Relaxed structures from a DFT study of Ni on Ge's site in GeSi3 (P-4m2)

They can include metastable forms and reference structures, such as a clean host or a free molecule. Learned potentials proposed many of the starting structures, and made any amorphous part.

A periodic cell (Ge11NiSi36, charge -2), relaxed in r2SCAN:
48
Lattice="-3.8855 -7.7711 -5.4926 3.8855 -7.7711 5.4926 -7.7711 3.8855 5.4926" pbc="T T T"
Si -1.977 -5.834 -2.753
Si -1.958 -9.7 -2.748
Si -5.813 -5.834 -2.746
Si -1.938 -11.675 -1.431
Si -5.852 -7.766 -1.385
Si -1.923 -7.768 -1.393
Si -5.819 -3.882 -1.4
Si -1.928 -3.859 -1.423
Ge -0.018 -11.818 0.019
Ge -3.884 -7.771 0
Ge 0.005 -7.766 0.011
Ge -7.79 -3.887 -0.048
Ge -3.871 -3.869 -0.004
Ge 0.003 -3.731 0.012
Si -0.03 -13.91 1.386
Si 0.017 -9.774 1.394
Si -3.897 -9.728 1.397
Si -7.779 -5.81 1.401
Si -3.89 -5.825 1.398
Si 0.003 -5.765 1.384
Si -7.788 -1.962 1.396
Si -3.873 -1.915 1.394
Si 0.039 -1.624 1.351
Si -1.938 -9.721 2.735
Si -1.943 -5.819 2.738
Si -5.833 -1.934 2.739
Si -1.897 -1.906 2.72
Si -5.822 -9.781 2.765
Si 1.941 -9.668 2.754
Si 1.919 -5.861 2.75
Si -5.84 -5.846 2.753
Si -5.851 -7.817 4.086
Si -1.948 -7.773 4.082
Si -5.827 -3.887 4.083
Si -1.934 -3.867 4.067
Si -5.834 0.022 4.082
Si -5.948 -11.698 4.179
Si 2.062 -7.752 4.169
Ge 0.029 -7.775 5.433
Ge -3.898 -7.78 5.487
Ge -3.874 -3.888 5.487
Ge 0.011 -3.899 5.479
Ge -3.901 -0.005 5.52
Si 0.007 -5.853 6.878
Si -3.881 -5.837 6.901
Si -3.892 -1.956 6.914
Si -1.915 -5.798 8.23
Ni -3.889 -3.866 10.895

A periodic cell (Ge11NiSi36, charge -2, atomic moments summing to 1.1 μB), relaxed in r2SCAN:
48
Lattice="-3.8855 -7.7711 -5.4926 3.8855 -7.7711 5.4926 -7.7711 3.8855 5.4926" pbc="T T T"
Ni -3.881 -7.765 -5.474
Si -5.795 -5.822 -2.752
Si -1.977 -9.722 -2.746
Si -1.974 -5.808 -2.741
Si -1.919 -11.675 -1.413
Si -5.839 -7.767 -1.411
Si -1.931 -7.767 -1.414
Si -5.865 -3.886 -1.392
Si -1.941 -3.866 -1.397
Ge -3.866 -11.672 0.001
Ge 0.003 -11.742 0.036
Ge -3.883 -7.766 -0.006
Ge -0.003 -7.768 0.005
Ge -7.872 -3.879 -0.038
Ge -3.899 -3.871 0.009
Ge -0.011 -3.801 0.041
Si 0.008 -13.78 1.369
Si -3.887 -9.716 1.395
Si 0.018 -9.745 1.393
Si -7.803 -5.812 1.392
Si -3.888 -5.828 1.403
Si 0.017 -5.803 1.396
Si -7.8 -1.951 1.393
Si -3.869 -1.923 1.405
Si 0.002 -1.756 1.358
Si -5.834 -9.747 2.735
Si -1.932 -9.722 2.741
Si -5.848 -5.835 2.739
Si -1.931 -5.831 2.746
Si -5.839 -1.93 2.731
Si -1.907 -1.946 2.742
Si -6.044 -11.657 4.128
Si -5.844 -7.795 4.073
Si -1.896 -7.78 4.087
Si 2.171 -7.781 4.129
Si -5.832 -3.883 4.077
Si -1.935 -3.887 4.089
Si -5.862 0.021 4.075
Ge -3.873 -7.785 5.466
Ge 0.113 -7.775 5.451
Ge -3.887 -3.895 5.489
Ge -3.904 0.012 5.479
Si -3.888 -5.854 6.879
Si 0.016 -5.849 6.895
Si -3.891 -1.933 6.875
Si -5.821 -5.808 8.241
Si -1.942 -5.8 8.228
Si -5.819 -1.976 8.245

A periodic cell (Ge11NiSi36), relaxed in r2SCAN:
48
Lattice="-3.8855 -7.7711 -5.4926 3.8855 -7.7711 5.4926 -7.7711 3.8855 5.4926" pbc="T T T"
Si -1.956 -9.706 -2.697
Si -5.831 -5.825 -2.697
Si -1.954 -5.818 -2.696
Si -1.914 -11.681 -1.386
Si -5.852 -7.764 -1.359
Si -1.927 -7.766 -1.355
Si -5.914 -3.873 -1.364
Si -1.974 -3.858 -1.364
Ge -3.857 -11.672 0.012
Ge -3.892 -7.758 0.023
Ni -11.612 -3.868 0.044
Ge -7.949 -3.886 0
Ge -3.935 -3.868 0.038
Ge -0.019 -3.762 0.031
Si 0.027 -9.764 1.421
Si -3.874 -9.721 1.401
Si -7.819 -5.82 1.415
Si -3.89 -5.825 1.429
Si 0.019 -5.789 1.422
Si -7.817 -1.942 1.401
Si -3.877 -1.924 1.432
Si -0.01 -13.781 1.478
Si -0.012 -1.746 1.457
Si -5.847 -9.72 2.69
Si -1.927 -9.73 2.749
Si -5.855 -5.831 2.745
Si -5.859 -1.929 2.733
Si -1.923 -5.825 2.757
Si -1.941 -1.934 2.79
Si -6.088 -11.666 4.024
Si -5.819 -7.803 4.065
Si -1.844 -7.784 4.084
Si 2.229 -7.781 4.084
Si -5.833 -3.881 4.077
Si -1.921 -3.895 4.109
Si -5.877 0.023 4.075
Ge -3.84 -7.804 5.446
Ge -7.738 -7.899 5.515
Ge 0.174 -7.782 5.482
Ge -7.752 -3.884 5.517
Ge -3.888 -3.893 5.476
Ge -3.934 0.027 5.484
Si -3.884 -5.867 6.841
Si -3.896 -1.927 6.847
Si 0.032 -5.841 6.901
Si -5.789 -5.845 8.224
Si -1.955 -5.842 8.181
Si -5.792 -1.942 8.233

A periodic cell (Ge11NiSi36, atomic moments summing to 1.1 μB), relaxed in r2SCAN:
48
Lattice="-3.8855 -7.7711 -5.4926 3.8855 -7.7711 5.4926 -7.7711 3.8855 5.4926" pbc="T T T"
Si -1.956 -9.699 -2.762
Si -5.821 -5.845 -2.761
Si -1.942 -11.662 -1.416
Si -5.845 -7.772 -1.394
Si -1.943 -7.774 -1.395
Si -5.835 -3.889 -1.41
Si -1.954 -3.88 -1.418
Ge -3.876 -11.659 -0.005
Ge -3.895 -7.772 0.002
Ge -7.801 -3.891 -0.021
Ge -3.892 -3.88 -0.004
Si -0.012 -13.765 1.362
Si -3.893 -9.723 1.405
Si 0.012 -9.733 1.418
Si -7.776 -5.822 1.402
Si -3.887 -5.828 1.398
Si 0.01 -5.808 1.412
Si -7.775 -1.948 1.392
Si -3.884 -1.932 1.396
Si 0.003 -1.785 1.359
Si -1.941 -9.72 2.741
Si -5.831 -5.831 2.743
Si -1.94 -5.823 2.74
Si -9.728 -1.961 2.723
Si -5.832 -1.942 2.735
Si -1.93 -1.924 2.727
Si -5.838 -9.736 2.755
Si -5.825 -7.786 4.081
Si -1.926 -7.772 4.083
Si -5.821 -3.885 4.082
Si -1.927 -3.88 4.076
Si -5.833 0.008 4.076
Si -5.945 -11.662 4.159
Si 2.062 -7.763 4.171
Ge -7.768 -7.842 5.482
Ge -3.876 -7.777 5.482
Ge 0.033 -7.769 5.478
Ge -7.764 -3.884 5.482
Ge -3.873 -3.881 5.481
Ge -3.902 0.003 5.499
Ge -7.774 0.067 5.472
Si -3.881 -5.83 6.885
Si -0.005 -5.826 6.898
Si -3.886 -1.946 6.894
Si -5.81 -5.815 8.246
Si -1.951 -5.811 8.241
Si -5.818 -1.952 8.246
Ni -3.879 -3.887 10.963

A periodic cell (Ge11NiSi36, charge -4), relaxed in r2SCAN:
48
Lattice="-3.8855 -7.7711 -5.4926 3.8855 -7.7711 5.4926 -7.7711 3.8855 5.4926" pbc="T T T"
Si -2.007 -9.724 -2.773
Si -5.767 -5.813 -2.782
Si -2.006 -5.788 -2.756
Si -1.926 -11.672 -1.412
Si -5.825 -7.768 -1.438
Si -1.931 -7.755 -1.447
Si -5.835 -3.897 -1.394
Si -1.902 -3.869 -1.4
Ge -7.758 -7.765 0.012
Ge -3.871 -7.755 -0.013
Ge -0.012 -7.719 0.001
Ge -7.813 -3.856 -0.038
Ge -3.87 -3.854 -0.006
Ge -0.033 -11.661 0.077
Ge 0.002 -3.777 0.078
Si 0.009 -13.737 1.292
Si 0.022 -1.671 1.257
Si -3.913 -9.704 1.401
Si 0.007 -9.675 1.394
Si -7.795 -5.797 1.401
Si -3.889 -5.811 1.397
Si 0.02 -5.774 1.407
Si -7.802 -1.938 1.415
Si -3.864 -1.907 1.397
Si -1.949 -9.718 2.748
Si -5.825 -1.933 2.746
Si -1.867 -1.945 2.701
Si -5.829 -9.796 2.802
Si 1.924 -9.659 2.787
Si -5.844 -5.852 2.758
Si 1.935 -5.9 2.802
Si -1.941 -5.843 2.752
Si -5.876 -7.805 4.107
Si -1.952 -7.787 4.106
Si -5.825 -3.886 4.088
Si -1.95 -3.886 4.074
Si -5.844 0.009 4.103
Si -6.012 -11.681 4.234
Si 2.157 -7.788 4.216
Ge 0.067 -7.762 5.431
Ni -7.763 -11.577 5.486
Ge -3.908 -7.752 5.506
Ge -3.883 -3.877 5.514
Ge 0.003 -3.894 5.493
Si -3.889 -5.823 6.934
Si 0.009 -5.846 6.894
Si -3.891 -1.934 6.932
Si -1.915 -5.788 8.278

A periodic cell (Ge11NiSi36, charge -3, atomic moments summing to 0.6 μB), relaxed in r2SCAN:
48
Lattice="-3.8855 -7.7711 -5.4926 3.8855 -7.7711 5.4926 -7.7711 3.8855 5.4926" pbc="T T T"
Si -1.987 -9.703 -2.761
Si -5.785 -5.813 -2.761
Si -1.989 -5.801 -2.752
Si -1.93 -11.659 -1.419
Si -5.839 -7.756 -1.408
Si -1.929 -7.754 -1.416
Si -5.826 -3.878 -1.393
Si -1.912 -3.855 -1.409
Ge -3.876 -11.661 -0.001
Ge -7.772 -7.763 0.023
Ge -3.88 -7.761 -0.003
Ge -0.007 -7.756 0.016
Ge -7.8 -3.867 -0.038
Ge -3.868 -3.859 -0.003
Ge -0.021 -11.746 0.051
Ge 0.003 -3.77 0.051
Si -0.003 -13.83 1.337
Si 0.02 -1.67 1.304
Si -3.901 -9.709 1.404
Si 0.011 -9.737 1.398
Si -7.786 -5.797 1.406
Si -3.886 -5.814 1.401
Si 0.01 -5.78 1.398
Si -7.792 -1.946 1.409
Si -3.871 -1.91 1.399
Si -1.942 -9.707 2.748
Si -5.828 -1.919 2.747
Si -1.887 -1.92 2.717
Si -5.822 -9.768 2.784
Si 1.932 -9.654 2.774
Si 1.926 -5.871 2.781
Si -5.839 -5.83 2.758
Si -1.942 -5.819 2.754
Si -5.86 -7.792 4.096
Si -1.951 -7.767 4.102
Si -5.829 -3.871 4.093
Si -1.943 -3.861 4.079
Si -5.838 0.029 4.097
Si -5.976 -11.667 4.208
Si 2.101 -7.766 4.195
Ge 0.045 -7.764 5.441
Ge -3.906 -7.76 5.503
Ge -3.881 -3.879 5.507
Si -3.884 -5.825 6.924
Si 0.009 -5.843 6.895
Si -3.891 -1.937 6.926
Si -1.916 -5.774 8.262
Ni -3.886 -3.852 10.935

A periodic cell (Ge11NiSi36, charge -1, atomic moments summing to 0.6 μB), relaxed in r2SCAN:
48
Lattice="-3.8855 -7.7711 -5.4926 3.8855 -7.7711 5.4926 -7.7711 3.8855 5.4926" pbc="T T T"
Si -1.947 -9.705 -2.724
Si -5.815 -5.835 -2.734
Si -1.948 -5.824 -2.727
Si -1.926 -11.684 -1.417
Si -5.852 -7.764 -1.375
Si -1.924 -7.767 -1.379
Si -5.86 -3.883 -1.389
Si -1.952 -3.855 -1.401
Ge -3.864 -11.669 -0.005
Ge -3.887 -7.766 0.008
Ge -7.863 -3.884 -0.037
Ge -3.901 -3.872 0.012
Ge -0.008 -3.746 0.011
Si 0.005 -13.841 1.43
Si 0.013 -9.773 1.393
Si -3.888 -9.725 1.398
Si -7.794 -5.81 1.399
Si -3.89 -5.827 1.409
Si 0.005 -5.775 1.391
Si -7.789 -1.951 1.389
Si -3.871 -1.919 1.404
Si 0.022 -1.692 1.409
Si -5.838 -9.753 2.73
Si -1.934 -9.728 2.737
Si -5.847 -5.836 2.743
Si -1.934 -5.822 2.741
Si -5.838 -1.931 2.732
Si -1.917 -1.919 2.751
Si -6.024 -11.674 4.124
Si -5.833 -7.807 4.067
Si -1.898 -7.779 4.077
Si 2.12 -7.77 4.095
Si -5.828 -3.883 4.075
Si -1.923 -3.881 4.082
Si -5.853 0.025 4.072
Ge 0.094 -7.777 5.448
Ge -7.761 -7.917 5.501
Ge -3.869 -7.79 5.458
Ni 3.861 -7.759 5.477
Ge -7.759 -3.883 5.502
Ge -3.878 -3.888 5.474
Ge -3.917 0.012 5.499
Si -3.881 -5.85 6.864
Si 0.016 -5.846 6.886
Si -3.893 -1.942 6.876
Si -5.82 -5.818 8.215
Si -1.94 -5.81 8.211
Si -5.831 -1.959 8.221

A periodic cell (Ge11NiSi36, charge -1, atomic moments summing to 1.7 μB), relaxed in r2SCAN:
48
Lattice="-3.8855 -7.7711 -5.4926 3.8855 -7.7711 5.4926 -7.7711 3.8855 5.4926" pbc="T T T"
Ni -3.879 -7.771 -5.46
Si -1.975 -9.716 -2.78
Si -5.805 -5.832 -2.774
Si -1.973 -5.832 -2.778
Si -1.939 -11.657 -1.415
Si -5.827 -7.772 -1.424
Si -1.944 -7.776 -1.424
Si -5.844 -3.89 -1.415
Si -1.945 -3.889 -1.421
Ge -0.002 -11.677 0.009
Ge -3.886 -7.775 -0.005
Ge -0.004 -7.771 -0.006
Ge -7.817 -3.888 -0.024
Ge -3.891 -3.877 -0.01
Ge -0.006 -3.869 0.001
Si -0.004 -13.703 1.316
Si -0.003 -1.845 1.31
Si -3.897 -9.72 1.405
Si 0.015 -9.716 1.414
Si -7.779 -5.823 1.394
Si -3.886 -5.826 1.391
Si 0.016 -5.828 1.414
Si -7.781 -1.952 1.394
Si -3.881 -1.936 1.395
Si -1.941 -9.713 2.743
Si -5.831 -5.831 2.742
Si -1.941 -5.83 2.743
Si -5.832 -1.941 2.736
Si -1.917 -1.941 2.716
Si -5.839 -9.738 2.768
Si 1.959 -9.691 2.77
Si 1.96 -5.852 2.77
Si -5.831 -7.777 4.084
Si -1.921 -7.773 4.091
Si -5.825 -3.885 4.083
Si -1.936 -3.88 4.077
Si -5.838 0.004 4.078
Si -5.982 -11.654 4.177
Si 2.105 -7.773 4.185
Ge -3.876 -7.775 5.489
Ge 0.054 -7.767 5.479
Ge -3.879 -3.884 5.493
Ge 0.005 -3.892 5.494
Ge -3.886 0.004 5.481
Si -3.883 -5.833 6.894
Si -0.007 -5.829 6.905
Si -3.884 -1.936 6.892
Si -1.954 -5.8 8.261

A periodic cell (Ge23NiSi72, charge -2), relaxed in r2SCAN:
96
Lattice="7.7711 0 -10.9852 3.8855 11.6566 -5.4926 7.7711 3.8855 10.9852" pbc="T T T"
Si 9.807 9.747 -13.778
Si 9.73 7.786 -12.426
Si 13.612 11.65 -12.381
Si 9.704 11.661 -12.393
Ge 7.791 7.745 -11.012
Ge 11.653 7.763 -10.985
Ge 7.774 11.653 -10.979
Ge 11.654 11.655 -10.989
Si 7.633 1.722 -9.628
Si 7.759 5.786 -9.608
Si 11.637 5.81 -9.589
Si 7.776 9.685 -9.611
Si 11.654 9.712 -9.581
Si 15.576 13.623 -9.553
Si 9.616 1.897 -8.288
Si 5.856 9.695 -8.272
Si 5.81 1.974 -8.2
Si 5.831 5.826 -8.233
Si 9.691 5.811 -8.245
Si 9.701 9.712 -8.25
Si 13.604 9.723 -8.241
Si 9.687 3.844 -6.929
Si 5.799 3.899 -6.867
Si 5.813 7.771 -6.906
Si 9.692 7.766 -6.913
Si 13.598 7.774 -6.903
Si 9.669 11.644 -6.887
Si 13.607 11.667 -6.894
Si 5.604 11.521 -6.843
Ge 3.871 3.904 -5.454
Ge 7.762 3.883 -5.491
Ge 11.63 3.88 -5.511
Ge 7.756 7.772 -5.494
Ge 11.636 7.784 -5.52
Ge 7.662 11.623 -5.54
Ge 11.641 11.661 -5.506
Ge 15.565 11.686 -5.495
Ge 3.912 7.878 -5.443
Si 3.846 1.934 -4.061
Si 7.765 1.936 -4.082
Si 7.763 5.825 -4.088
Si 11.63 5.843 -4.129
Si 3.873 5.873 -4.082
Si 7.766 9.715 -4.084
Si 11.659 9.717 -4.098
Si 15.553 9.726 -4.101
Si 4.024 9.937 -4.134
Si 11.656 13.601 -4.093
Si 15.598 13.645 -4.106
Si 9.709 5.83 -2.752
Si 13.561 5.853 -2.796
Si 9.714 9.712 -2.756
Si 13.607 9.727 -2.757
Si 13.629 13.621 -2.77
Si 5.811 1.932 -2.741
Si 9.722 1.958 -2.745
Si 1.939 5.808 -2.731
Si 5.819 5.824 -2.737
Si 5.85 9.681 -2.703
Si 1.9 3.836 -1.398
Si 5.816 3.875 -1.397
Si 9.75 3.895 -1.391
Si 13.809 4.032 -1.362
Si 5.85 7.75 -1.371
Si 9.72 7.771 -1.403
Si 13.603 7.776 -1.424
Si 9.711 11.656 -1.412
Si 13.61 11.673 -1.422
Ge 3.858 3.858 -0.002
Ge 7.779 3.889 -0.009
Ge 11.76 3.923 -0.049
Ni 15.532 3.883 -0.003
Ge 15.508 7.659 0.038
Ge 7.791 7.768 0.026
Ge 11.666 7.771 -0.001
Ge 7.779 11.682 0.017
Ge 11.66 11.669 -0.015
Si 3.827 1.897 1.388
Si 7.775 5.82 1.416
Si 11.661 5.826 1.41
Si 7.79 9.728 1.413
Si 11.666 9.722 1.394
Si 11.663 13.598 1.4
Si 5.797 1.935 2.721
Si 5.815 5.826 2.739
Si 9.72 5.844 2.751
Si 9.736 9.763 2.76
Si 9.755 13.708 2.792
Si 5.814 3.876 4.077
Si 9.719 3.895 4.087
Si 9.724 7.8 4.088
Si 9.756 11.724 4.099
Ge 7.765 3.886 5.483
Ge 7.776 7.777 5.485
Si 7.763 5.833 6.89
Si 9.669 5.735 8.289

A periodic cell (Ge23NiSi72), relaxed in r2SCAN:
96
Lattice="7.7711 0 -10.9852 3.8855 11.6566 -5.4926 7.7711 3.8855 10.9852" pbc="T T T"
Si 9.712 5.824 -13.725
Si 9.735 9.742 -13.737
Si 9.724 7.775 -12.398
Si 9.7 11.659 -12.363
Si 13.616 11.659 -12.356
Ni 7.8 0.121 -10.983
Ge 11.649 7.77 -10.976
Ge 11.656 11.658 -10.974
Ge 7.779 3.76 -10.95
Si 7.773 5.772 -9.577
Si 11.655 5.819 -9.582
Si 7.77 9.689 -9.591
Si 11.649 9.715 -9.574
Si 15.55 13.597 -9.584
Si 7.762 1.77 -9.479
Si 9.715 1.949 -8.188
Si 5.82 1.957 -8.182
Si 9.713 5.821 -8.232
Si 9.7 9.71 -8.232
Si 13.597 9.712 -8.242
Si 13.615 13.596 -8.23
Si 5.827 3.903 -6.866
Si 9.714 3.895 -6.869
Si 5.816 7.774 -6.902
Si 9.705 7.765 -6.89
Si 13.597 7.765 -6.911
Si 5.605 11.605 -6.945
Si 13.582 11.65 -6.892
Si 9.633 11.656 -6.892
Ge 3.879 3.925 -5.479
Ge 7.771 3.891 -5.469
Ge 11.666 3.884 -5.488
Ge 7.758 7.771 -5.491
Ge 11.662 7.759 -5.496
Ge 3.881 7.902 -5.482
Ge 7.618 11.646 -5.513
Ge 11.613 11.645 -5.498
Ge 15.544 11.657 -5.497
Si 7.776 1.941 -4.073
Si 3.881 1.954 -4.084
Si 7.772 5.834 -4.075
Si 11.672 5.816 -4.084
Si 3.88 5.896 -4.086
Si 7.742 9.718 -4.093
Si 11.654 9.699 -4.093
Si 15.554 9.701 -4.106
Si 3.882 9.964 -4.14
Si 11.653 13.591 -4.099
Si 15.567 13.606 -4.098
Si 13.638 5.804 -2.76
Si 9.702 9.706 -2.763
Si 13.615 9.683 -2.76
Si 9.697 13.588 -2.768
Si 13.61 13.59 -2.768
Si 5.821 1.945 -2.739
Si 5.823 5.847 -2.739
Si 9.731 5.824 -2.743
Si 5.803 9.75 -2.749
Si 13.848 3.843 -1.425
Si 1.936 3.857 -1.399
Si 5.845 3.892 -1.4
Si 9.796 3.884 -1.398
Si 13.628 7.735 -1.403
Si 5.812 7.791 -1.402
Si 9.723 7.77 -1.407
Si 9.712 11.645 -1.424
Si 13.618 11.634 -1.433
Ge 3.889 3.876 -0.001
Ge 7.819 3.883 -0.007
Ge 11.817 3.877 -0.025
Ge 7.775 7.779 -0.01
Ge 11.676 7.755 -0.009
Ge 7.793 11.649 0.014
Ge 11.668 11.627 -0.045
Ge 15.547 11.619 -0.012
Ge 15.53 15.537 0.013
Si 3.848 1.926 1.396
Si 7.782 5.827 1.391
Si 11.696 5.811 1.394
Si 7.78 9.708 1.411
Si 11.664 9.703 1.386
Si 11.659 13.56 1.351
Si 5.834 5.82 2.734
Si 9.738 5.815 2.725
Si 9.731 9.71 2.743
Si 13.593 9.707 2.748
Si 9.739 13.591 2.716
Si 13.586 13.574 2.705
Si 5.824 3.874 4.073
Si 9.718 3.874 4.074
Si 9.732 7.763 4.071
Si 9.722 11.661 4.079
Ge 7.772 3.869 5.471
Ge 7.779 7.771 5.458
Si 7.778 5.831 6.853
Si 9.692 5.81 8.223

A periodic cell (Ge23NiSi72, charge -1, atomic moments summing to 0.6 μB), relaxed in r2SCAN:
96
Lattice="7.7711 0 -10.9852 3.8855 11.6566 -5.4926 7.7711 3.8855 10.9852" pbc="T T T"
Si 9.773 9.749 -13.77
Si 9.727 7.784 -12.418
Si 9.702 11.658 -12.379
Si 13.611 11.655 -12.372
Ni 7.793 0.092 -10.982
Ge 11.649 7.765 -10.986
Ge 11.655 11.655 -10.982
Ge 7.762 3.777 -10.945
Si 7.767 5.784 -9.592
Si 11.647 5.815 -9.587
Si 7.775 9.686 -9.604
Si 11.651 9.711 -9.581
Si 15.562 13.606 -9.571
Si 7.695 1.775 -9.534
Si 9.668 1.929 -8.234
Si 5.806 1.97 -8.182
Si 9.704 5.815 -8.24
Si 9.702 9.713 -8.242
Si 13.599 9.715 -8.243
Si 5.808 3.902 -6.859
Si 9.704 3.871 -6.896
Si 5.818 7.764 -6.906
Si 9.699 7.766 -6.904
Si 13.596 7.769 -6.907
Si 5.612 11.542 -6.897
Si 9.651 11.65 -6.887
Si 13.594 11.656 -6.893
Ge 3.868 3.914 -5.463
Ge 7.767 3.886 -5.48
Ge 11.649 3.882 -5.497
Ge 7.759 7.768 -5.494
Ge 11.648 7.771 -5.508
Ge 3.896 7.884 -5.469
Ge 7.641 11.63 -5.524
Ge 11.628 11.652 -5.502
Ge 15.553 11.667 -5.497
Si 3.956 9.948 -4.162
Si 3.86 1.94 -4.07
Si 7.769 1.938 -4.079
Si 7.766 5.828 -4.079
Si 11.652 5.83 -4.104
Si 3.875 5.884 -4.085
Si 7.756 9.713 -4.089
Si 11.657 9.708 -4.096
Si 15.552 9.712 -4.102
Si 11.652 13.596 -4.097
Si 15.579 13.621 -4.103
Si 13.598 5.825 -2.773
Si 9.708 9.706 -2.759
Si 13.61 9.7 -2.758
Si 13.617 13.601 -2.771
Si 5.815 1.935 -2.741
Si 9.724 1.946 -2.743
Si 1.941 5.816 -2.736
Si 5.819 5.833 -2.738
Si 9.719 5.825 -2.747
Si 5.821 9.718 -2.735
Si 1.918 3.845 -1.399
Si 5.829 3.881 -1.4
Si 9.77 3.887 -1.396
Si 13.823 3.924 -1.394
Si 5.828 7.773 -1.392
Si 9.72 7.769 -1.404
Si 13.618 7.753 -1.408
Si 9.71 11.649 -1.419
Si 13.611 11.65 -1.429
Ge 3.873 3.866 -0.002
Ge 7.798 3.885 -0.01
Ge 11.782 3.893 -0.039
Ge 7.778 7.773 0.005
Ge 11.67 7.761 -0.006
Ge 11.662 11.644 -0.031
Ge 15.554 11.628 -0.024
Ge 7.783 11.662 0.012
Ge 15.534 15.537 0.008
Si 3.837 1.911 1.392
Si 7.777 5.824 1.402
Si 11.678 5.815 1.399
Si 7.782 9.717 1.41
Si 11.66 9.71 1.39
Si 11.656 13.576 1.372
Si 5.804 1.933 2.723
Si 5.825 5.822 2.736
Si 9.728 5.824 2.735
Si 13.594 9.704 2.747
Si 13.604 13.564 2.701
Si 9.729 9.73 2.752
Si 9.743 13.642 2.752
Si 5.819 3.875 4.076
Si 9.715 3.88 4.079
Si 9.724 7.775 4.079
Si 9.735 11.686 4.085
Ge 7.768 3.878 5.479
Ge 7.776 7.771 5.473
Si 7.768 5.832 6.875
Si 9.676 5.766 8.261

A periodic cell (Ge11NiSi36), relaxed in r2SCAN:
48
Lattice="-3.8855 -7.7711 -5.4926 3.8855 -7.7711 5.4926 -7.7711 3.8855 5.4926" pbc="T T T"
Si -1.945 -9.715 -2.704
Si -5.82 -5.829 -2.724
Si -1.942 -5.816 -2.712
Si -1.909 -11.689 -1.4
Si -5.845 -7.762 -1.38
Si -1.928 -7.766 -1.376
Si -5.902 -3.879 -1.38
Si -1.97 -3.852 -1.385
Ge -3.855 -11.669 -0.002
Ge -3.889 -7.763 0.01
Ge -7.939 -3.878 -0.019
Ge -3.925 -3.867 0.022
Ge -0.015 -3.753 0.009
Ni -0.024 -0.002 0.026
Si 0.018 -9.774 1.392
Si -3.878 -9.723 1.394
Si -7.812 -5.814 1.398
Si -3.89 -5.826 1.412
Si 0.008 -5.782 1.387
Si -7.799 -1.939 1.389
Si -3.861 -1.922 1.415
Si 0.014 -13.791 1.453
Si 0.011 -1.748 1.454
Si -5.852 -9.724 2.692
Si -1.927 -9.733 2.734
Si -5.851 -5.832 2.73
Si -1.924 -5.825 2.739
Si -5.842 -1.928 2.72
Si -1.926 -1.937 2.777
Si -6.092 -11.657 4.048
Si 2.188 -7.772 4.025
Si -5.82 -7.8 4.053
Si -1.848 -7.785 4.066
Si -5.833 -3.882 4.063
Si -1.921 -3.898 4.096
Si -5.867 0.026 4.063
Ge -3.838 -7.801 5.432
Ge -7.736 -7.911 5.498
Ge 0.166 -7.774 5.468
Ge -7.757 -3.887 5.5
Ge -3.888 -3.892 5.463
Ge -3.922 0.026 5.474
Si -3.885 -5.862 6.831
Si -3.895 -1.929 6.837
Si 0.026 -5.835 6.893
Si -5.803 -5.847 8.195
Si -1.964 -5.829 8.184
Si -5.811 -1.935 8.197

A periodic cell (Ge11NiSi36), relaxed in HSE06:
48
Lattice="-3.8855 -7.7711 -5.4926 3.8855 -7.7711 5.4926 -7.7711 3.8855 5.4926" pbc="T T T"
Si -3.896 -6.02 -3.984
Si -1.947 -9.71 -2.69
Si -5.844 -5.817 -2.689
Si -1.941 -5.811 -2.69
Si -1.914 -11.687 -1.382
Si -5.85 -7.761 -1.361
Si -1.923 -7.763 -1.361
Si -5.928 -3.87 -1.35
Si -1.973 -3.852 -1.356
Ge -3.86 -11.67 0.014
Ge -3.886 -7.759 0.018
Ge 0.015 -7.773 0.031
Ni -11.612 -3.865 0.04
Ge -7.977 -3.876 -0.006
Ge -3.941 -3.867 0.039
Ge -0.014 -3.735 0.033
Si 0.022 -9.778 1.415
Si -3.868 -9.717 1.398
Si -7.819 -5.812 1.406
Si -3.892 -5.827 1.424
Si 0.013 -5.778 1.413
Si -7.807 -1.941 1.401
Si -3.875 -1.92 1.428
Si -0.014 -1.731 1.487
Si -5.841 -9.71 2.688
Si -5.858 -5.835 2.743
Si -5.852 -1.932 2.739
Si -1.927 -9.733 2.755
Si -1.926 -5.829 2.758
Si -1.95 -1.939 2.803
Si -6.098 -11.663 3.997
Si -5.817 -7.802 4.071
Si -1.826 -7.787 4.088
Si 2.238 -7.783 4.056
Si -5.839 -3.887 4.079
Si -1.929 -3.903 4.117
Si -5.872 0.026 4.075
Ge -3.831 -7.809 5.44
Ge -7.739 -7.924 5.518
Ge 0.199 -7.783 5.475
Ge -3.896 -3.894 5.483
Ge -3.93 0.027 5.486
Si -3.887 -5.874 6.834
Si -3.894 -1.927 6.848
Si 0.03 -5.847 6.892
Si -5.792 -5.852 8.216
Si -1.957 -5.844 8.173
Si -5.797 -1.939 8.224

A periodic cell (Ge11NiSi36, charge -1, net moment 1 μB), relaxed in HSE06:
48
Lattice="-3.8855 -7.7711 -5.4926 3.8855 -7.7711 5.4926 -7.7711 3.8855 5.4926" pbc="T T T"
Si -3.88 -6.077 -4.031
Si -1.935 -9.713 -2.71
Si -5.825 -5.826 -2.725
Si -1.939 -5.818 -2.717
Si -1.932 -11.698 -1.416
Si -5.847 -7.763 -1.38
Si -1.919 -7.766 -1.381
Si -5.855 -3.874 -1.382
Si -1.943 -3.842 -1.403
Ge 0.003 -11.832 0.007
Ge -3.882 -7.764 0.005
Ge 0.013 -7.771 0.016
Ge -7.867 -3.885 -0.049
Ge -3.89 -3.866 0.009
Ge 0 -3.714 0.006
Si 0.011 -9.791 1.378
Si -3.883 -9.721 1.392
Si -7.792 -5.805 1.396
Si -3.889 -5.822 1.405
Si -0.003 -5.756 1.372
Si -7.788 -1.96 1.387
Si -3.872 -1.915 1.402
Si 0.027 -1.685 1.442
Si -5.831 -9.755 2.727
Si -1.93 -9.726 2.733
Si -5.845 -5.84 2.745
Si -1.933 -5.826 2.74
Si -5.838 -1.93 2.732
Si -1.925 -1.927 2.76
Si -6.025 -11.673 4.115
Si -5.837 -7.812 4.07
Si -1.904 -7.781 4.082
Si 2.113 -7.768 4.079
Si -5.83 -3.884 4.075
Si -1.933 -3.89 4.09
Si -5.844 0.031 4.068
Ge 0.095 -7.781 5.435
Ge -3.876 -7.793 5.463
Ni 3.853 -7.759 5.482
Ge -3.887 -3.888 5.486
Ge 0.018 -3.902 5.492
Ge -3.91 0.015 5.498
Si -3.88 -5.854 6.868
Si 0.02 -5.858 6.877
Si -3.893 -1.937 6.879
Si -5.828 -5.813 8.205
Si -1.932 -5.805 8.206
Si -5.844 -1.962 8.207
